ScFeB2O6 (R-3)

ScFeB2O6 was modelled from InFeB2O6 (R-3; itself a constructed crystal) by replacing In by Sc.

Structure relaxed by HSE06 in our DFT code. Also run on that structure: LDA+U (VASP; U = 4.3 eV on Fe d). Relaxed separately: r2SCAN (our DFT code).

Computing times, on virtual CPUs of a shared AMD EPYC server
Method | k-points | One run
HSE06 (our DFT code) | 5×5×5 | 55 s on 2 CPUs
r2SCAN (our DFT code) | 7×7×7 | 68 s on 1 CPU
LDA+U (VASP) | 7×7×7 | not given
r2SCAN (our DFT code, second run) | 7×7×7 | 44 s on 1 CPU
mTASK (VASP) | 7×7×7 | not given
DSH (our DFT code) | 4×4×4 | 1.7 min on 1 CPU
PBEsol+DMFT (w2dynamics) | 10×10×10 | not given
One run is the wall time to compute the 10-atom cell from scratch, at fixed geometry with those k-points, plus any analysis of its bands, orbitals and charges, which differs between methods. One run of DSH (our DFT code) leaves out the run for its permittivity. Semilocal runs correct the energies, forces and stresses of HSE06 (our DFT code) for a coarse k-mesh, and a single run's time leaves them out. DMFT's k-points and times are for primitive cells, which can have fewer atoms, and one run covers its bands and all the iterations of its loop.

Bulk ScFeB2O6 was computed with parallel spins. At its relaxed geometry under PBEsol, the lower of two antiparallel starts ends about 20 meV per magnetic atom lower, so the moment, gap and stability given are not the ground state's.

The crystal is trigonal (R-3). Its primitive cell in POSCAR format:
ScFeB2O6
1.0
2.3435 -4.9889 -1.353
0 -4.9889 2.7061
-2.3435 -4.9889 -1.353
B O Fe Sc
2 6 1 1
Direct
0.746 0.746 0.746
0.254 0.254 0.254
0.5502 0.9642 0.2434
0.4498 0.0358 0.7566
0.9642 0.2434 0.5502
0.0358 0.7566 0.4498
0.2434 0.5502 0.9642
0.7566 0.4498 0.0358
0 0 0
0.5 0.5 0.5

Band gap (eV): HSE06 gives 3.61, r2SCAN gives 1.69, LDA+U gives 1.87
Formation energy (eV/atom): HSE06 gives −2.651, r2SCAN gives −2.687
Spin moment per atom (μB): HSE06 gives 0.50, r2SCAN gives 0.50, LDA+U gives 0.50
Volume per atom (Å³): HSE06 gives 9.49, r2SCAN gives 9.51
Harmonic-mean electron mass (m_e): r2SCAN gives 3.251
Harmonic-mean hole mass (m_e): r2SCAN gives 1.42

The hybrid DSH in our DFT code disagrees on the band gap, giving 5.94 eV. PBEsol+SOC in the program VASP disagrees on the band gap, giving 0.56 eV. Dynamical mean-field theory (PBEsol+DMFT in w2dynamics; U = 7.2 eV and J = 0.82 eV on Fe d; a static U of 8 eV on O p) describes the paramagnet at 600 K. Such results depend on U and J, and a gap is typically 0.6 eV off. The paramagnet is an insulator, whose states are 43% Fe d just below the gap and 30% just above. It has a gap of about 4.5 eV and unscreened d moments of up to 4.7 μB.

At 0 K, HSE06 finds no imaginary vibration at the zone centre.